Relaxed surfaces of MgCo6P4 (P-6m2)

Miller indices refer to the conventional cell with roughly a = 6.6 Å, c = 3.4 Å. A slab's termination, or an adsorbate's site, needn't be the most stable one. Unless it was free, the lattice is the bulk crystal's, which may come from another functional.

A (20-21) slab (30 Co, 5 Mg and 20 P atoms, net moment 11.4 μB), relaxed in r2SCAN with the first 18 atoms held:
55
Lattice="6.5014 0 0 3.2507 8.7593 0 0 0 24.1842" pbc="T T F"
Co 1.282 0.633 10.187
Co 5.22 0.633 10.187
P 4.696 7.095 10.315
P 8.307 7.095 10.315
P 6.501 2.515 10.555
Co 3.251 1.68 11.549
P 3.251 3.934 11.473
Co 3.251 7.965 11.888
Co 4.555 5.703 11.974
Co 8.447 5.703 11.974
Mg 6.501 7.71 12.192
Co 1.282 3.203 12.344
Co 5.22 3.203 12.344
P 1.445 0.906 12.472
P 5.057 0.906 12.472
P 6.501 5.085 12.711
P 3.251 6.504 13.63
Co 3.251 4.25 13.706
P 6.501 7.537 7.238
Co 6.501 5.39 7.368
Co 3.251 2.865 7.618
Co 2.002 0.539 7.725
Co 4.499 0.539 7.725
Mg 6.501 2.619 7.742
P 1.871 4.56 8.029
P 4.631 4.56 8.029
Co 4.552 6.842 8.139
Co 8.451 6.842 8.139
P 3.251 8.735 8.235
P 3.251 1.401 9.301
Co 6.501 7.905 9.477
Co 3.251 5.396 9.748
Co 1.95 3.148 9.811
Co 4.551 3.148 9.811
Mg 6.501 5.126 9.965
Co 6.501 1.795 14.047
Co 4.54 8.272 14.112
Co 8.462 8.272 14.112
Mg 3.251 1.508 14.374
Co 5.216 5.785 14.455
Co 7.787 5.785 14.455
P 1.448 3.487 14.686
P 5.053 3.487 14.686
P 6.501 7.617 14.862
P 6.501 0.331 15.87
Co 3.251 6.808 15.859
Co 1.339 2.039 16.24
Co 5.163 2.039 16.24
Co 6.501 4.434 16.186
Co 5.236 8.301 16.519
Co 7.767 8.301 16.519
Mg 3.251 4.047 16.637
P 5.087 6.084 16.747
P 7.915 6.084 16.747
P 3.251 1.362 17.025

A (10-11) slab (24 Co, 4 Mg and 16 P atoms, net moment 9.3 μB), relaxed in r2SCAN with the first 16 atoms held:
44
Lattice="6.5014 0 0 3.2507 6.5542 0 0 0 25.678" pbc="T T F"
P 3.251 1.823 11.206
P 4.696 5.189 11.153
P 8.307 5.189 11.153
Co 1.282 0.846 11.788
Co 5.22 0.846 11.788
Co 1.946 3.328 12.262
Co 4.555 3.328 12.262
P 6.501 2.502 12.754
Co 3.251 5.493 12.924
Mg 6.501 5.152 13.127
Co 3.251 1.387 13.418
P 1.445 0.352 14.035
P 5.057 0.352 14.035
P 3.251 3.54 14.088
Co 1.282 2.563 14.67
Co 5.22 2.563 14.67
Co 3.251 2.127 7.406
Mg 6.501 1.818 7.52
Co 6.501 4.564 7.812
P 1.843 3.58 8.186
P 4.658 3.58 8.186
P 3.251 0.091 8.323
Co 4.548 5.703 9.005
Co 8.454 5.703 9.005
Co 1.936 1.617 9.388
Co 4.565 1.617 9.388
P 6.501 0.755 9.862
Co 3.251 3.767 10.048
Mg 6.501 3.44 10.217
Co 6.501 6.247 10.573
Co 4.557 5.051 15.171
Co 8.446 5.051 15.171
P 6.501 4.157 15.624
Co 6.501 0.702 15.79
Mg 3.251 0.325 15.979
Co 3.251 3.068 16.261
P 1.49 2.012 17.001
P 5.011 2.012 17.001
P 3.251 5.079 17.063
Co 5.251 4.136 17.442
Co 7.751 4.136 17.442
Co 1.369 0.003 17.758
Co 5.132 0.003 17.758
P 6.501 5.711 18.446

A (10-10) slab (12 Co, 2 Mg and 8 P atoms, net moment 4.3 μB), relaxed in r2SCAN with the first 8 atoms held:
22
Lattice="3.355 0 0 0 6.5014 0 0 0 25.1838" pbc="T T F"
Co 1.677 3.251 10.543
P 1.677 1.445 11.748
P 1.677 5.057 11.748
Co 0 0 12.393
Mg 0 3.251 12.79
Co 1.677 1.305 13.914
Co 1.677 5.197 13.914
P 0 0 14.667
Mg 0 0 7.206
Co 1.677 1.947 8.352
Co 1.677 4.554 8.352
P 0 3.251 8.912
P 1.677 0 9.26
Co 0 1.281 10.186
Co 0 5.22 10.186
P 1.677 3.251 14.891
Co 0 1.969 15.745
Co 0 4.533 15.745
Co 1.677 0 16.199
P 1.677 1.801 17.4
P 1.677 4.7 17.4
Co 0 3.251 17.815

A (21-30) slab (30 Co, 5 Mg and 20 P atoms, net moment 12.5 μB), relaxed in r2SCAN with the first 20 atoms held:
55
Lattice="3.355 0 0 0 17.2011 0 0 0 24.4009" pbc="T T F"
P 1.677 10.921 10.269
P 0 2.457 10.427
Co 0 9.345 10.407
Co 0 0.224 10.857
Co 1.677 7.614 11.416
P 1.677 14.334 11.452
P 1.677 5.461 11.688
Mg 0 12.286 11.846
Co 1.677 1.964 11.851
Co 0 3.946 12.146
Co 1.677 10.08 12.27
P 1.677 17.065 12.397
Co 0 15.488 12.535
P 0 8.601 12.555
Co 0 6.368 12.985
Co 1.677 13.757 13.544
P 1.677 3.276 13.58
P 1.677 11.604 13.816
Mg 0 1.229 13.974
Co 1.677 8.107 13.979
P 1.677 2.22 7.209
Co 1.677 12.505 7.309
P 1.677 10.368 7.446
Mg 0 0.047 7.503
Co 1.677 6.91 7.649
Co 0 8.839 7.938
P 1.677 4.691 8.059
Co 1.677 14.986 8.069
P 0 13.563 8.185
Co 0 3.228 8.315
Co 0 11.273 8.777
Co 1.677 1.496 9.291
P 1.677 8.202 9.345
P 1.677 16.533 9.53
Mg 0 6.086 9.653
Co 1.677 13.023 9.734
Co 0 15 10.028
Co 1.677 3.936 10.143
Co 0 10.123 14.201
Co 1.677 16.197 14.39
P 1.677 6.029 14.537
Co 0 4.423 14.616
P 0 14.734 14.68
Co 0 12.51 15.091
Co 1.677 2.755 15.667
P 1.677 9.431 15.736
P 1.677 0.487 16.046
Co 1.677 14.254 16.1
Mg 0 7.371 16.303
Co 0 16.232 16.317
Co 1.677 5.115 16.456
Co 0 10.558 16.596
P 1.677 12.142 16.672
P 0 3.722 16.754
Co 0 1.512 16.918

A (21-31) slab (36 Co, 6 Mg and 24 P atoms, net moment 12.2 μB), relaxed in r2SCAN with the first 25 atoms held:
66
Lattice="7.316 0 0 0.1883 9.3411 0 0 0 25.1616" pbc="T T F"
P 3.846 4.691 10.617
Co 6.735 2.719 10.754
Co 1.938 3.41 10.813
Co 7.114 6.937 11.109
P 1.024 1.332 11.216
Mg 5.966 0.175 11.649
Co 5.754 4.851 11.902
Co 3.077 1.604 12.23
P 5.13 2.653 12.214
P 1.727 7.195 12.248
Co 3.656 8.361 12.184
P 5.385 7.07 12.414
Co 0.958 5.098 12.551
Co 3.477 5.789 12.61
Co 1.337 9.316 12.906
P 2.562 3.711 13.013
Mg 0.188 2.554 13.446
Co 7.293 7.23 13.699
P 3.077 0.233 14.045
Co 5.006 1.399 13.981
Co 4.616 3.982 14.027
P 6.669 5.032 14.011
P 6.735 0.107 14.211
Co 2.496 7.477 14.348
Co 5.015 8.168 14.407
Co 4.17 7.752 7.545
P 5.543 6.065 7.648
Co 4.081 2.063 7.657
Mg 3.054 4.896 8.062
Co 2.676 0.184 8.499
P 2.135 7.385 8.538
P 5.976 2.338 8.623
P 2.205 2.354 8.638
Co 0.505 3.592 8.628
Co 0.159 6.219 8.683
Co 5.166 0.257 8.956
Co 0.35 1.021 9.114
Co 5.531 4.498 9.197
P 7.012 8.28 9.345
Mg 4.621 7.121 9.929
Co 4.208 2.462 10.141
P 3.581 0.293 10.449
P 0.172 4.822 10.417
Co 2.108 6.011 10.357
Co 1.696 8.576 10.496
Co 2.675 2.332 14.68
P 4.121 6.105 14.87
Mg 1.766 4.867 15.311
Co 1.33 0.28 15.42
Co 6.492 3.762 15.754
P 0.93 7.393 15.789
P 4.6 2.64 15.896
Co 6.153 6.465 15.885
P 0.898 2.424 16.039
Co 6.337 1.188 16.075
Co 3.814 0.535 16.2
Co 4.316 4.775 16.606
P 5.661 8.584 16.672
Mg 3.256 7.369 17.145
Co 2.81 2.689 17.163
P 2.067 0.636 17.54
Co 0.857 6.158 17.503
Co 0.458 8.647 17.484
P 6.293 5.038 17.557
Co 0.664 3.737 17.777
P 2.541 4.847 17.885

A (11-20) slab (24 Co, 4 Mg and 16 P atoms, net moment 10.1 μB), relaxed in r2SCAN with the first 16 atoms held:
44
Lattice="3.355 0 0 0 11.2608 0 0 0 26.0413" pbc="T T F"
Co 1.677 6.754 10.434
P 1.677 4.588 10.574
P 1.677 10.218 10.935
Co 1.677 1.123 11.075
Co 0 8.644 11.098
P 0 1.877 12.38
Co 1.677 3.383 12.38
Mg 0 5.63 12.38
P 1.677 7.716 12.38
Co 0 10.864 12.38
Co 1.677 1.123 13.685
Co 0 8.644 13.661
P 1.677 10.218 13.825
P 1.677 4.588 14.186
Co 0 3.014 14.349
Co 1.677 6.754 14.326
Co 1.677 1.197 7.232
P 1.677 10.195 7.186
Co 0 8.839 7.328
P 1.677 4.607 7.643
Co 0 2.989 7.949
Co 1.677 6.775 7.894
Mg 0 11.213 9.016
Co 0 5.232 9.126
P 0 7.518 9.116
P 1.677 2.124 9.166
Co 1.677 9.005 9.152
Co 0 3.043 10.449
P 1.677 2.105 15.609
Co 0 5.234 15.625
P 0 7.501 15.634
Co 1.677 9.004 15.647
Mg 0 11.241 15.67
Co 0 3.019 16.871
Co 1.677 6.743 16.927
P 1.677 4.599 17.1
P 1.677 10.171 17.496
Co 1.677 1.178 17.557
Co 0 8.552 17.637
Co 0 10.99 18.572
P 0 1.909 18.835
Co 1.677 3.334 18.812
P 1.677 7.771 18.868
Mg 0 5.64 19.007

A (21-31) slab (36 Co, 6 Mg and 24 P atoms, net moment 13.3 μB), relaxed in r2SCAN with the first 24 atoms held:
66
Lattice="7.316 0 0 0.1883 9.3411 0 0 0 24.6698" pbc="T T F"
P 5.451 5.915 10.322
Mg 3.077 4.758 10.754
Co 2.677 0.094 11.008
Co 0.579 3.603 11.29
Co 0.188 6.187 11.336
P 2.242 7.237 11.32
P 5.966 2.437 11.353
P 2.308 2.312 11.519
Co 5.197 0.34 11.657
Co 0.4 1.031 11.716
Co 5.576 4.558 12.011
P 6.99 8.294 12.119
Mg 4.616 7.137 12.551
Co 4.216 2.472 12.805
P 3.592 0.274 13.117
Co 2.117 5.982 13.087
Co 1.727 8.566 13.133
P 0.188 4.816 13.15
P 3.846 4.691 13.317
Co 6.735 2.719 13.454
Co 1.938 3.41 13.513
Co 7.114 6.937 13.808
P 1.024 1.332 13.916
Mg 5.966 0.175 14.348
Mg 7.074 0.037 7.236
Co 7.235 4.702 7.6
P 6.301 2.669 7.677
Co 4.911 8.173 7.731
Co 4.473 1.448 7.815
P 6.641 6.888 7.81
P 3.054 6.976 7.786
Co 2.384 4.954 8.185
Co 4.83 5.649 8.247
P 3.973 3.542 8.406
Co 2.691 9.088 8.398
Mg 1.628 2.344 8.483
Co 1.227 7.047 9.123
P 4.429 0.074 9.525
Co 6.38 1.292 9.492
Co 5.959 3.818 9.602
P 0.754 4.835 9.555
P 0.968 9.294 9.671
Co 3.812 7.306 9.894
Co 6.336 8.001 9.927
Co 4.042 2.184 10.213
Co 5.757 4.881 14.548
Co 3.083 1.606 14.893
Co 3.644 8.351 14.854
P 5.141 2.661 14.953
P 1.706 7.22 14.956
P 5.381 7.033 15.116
Co 3.457 5.789 15.247
Co 0.948 5.099 15.26
Co 1.195 0.027 15.707
P 2.555 3.764 15.781
Mg 0.147 2.53 16.267
Co 7.295 7.213 16.359
Co 5.037 1.312 16.613
Co 4.66 4.073 16.654
P 6.628 5.106 16.672
P 3.151 0.19 16.802
Co 2.544 7.473 16.966
Co 5.012 8.086 16.97
P 6.883 9.338 16.952
Co 2.873 2.289 17.267
P 4.09 6.078 17.42
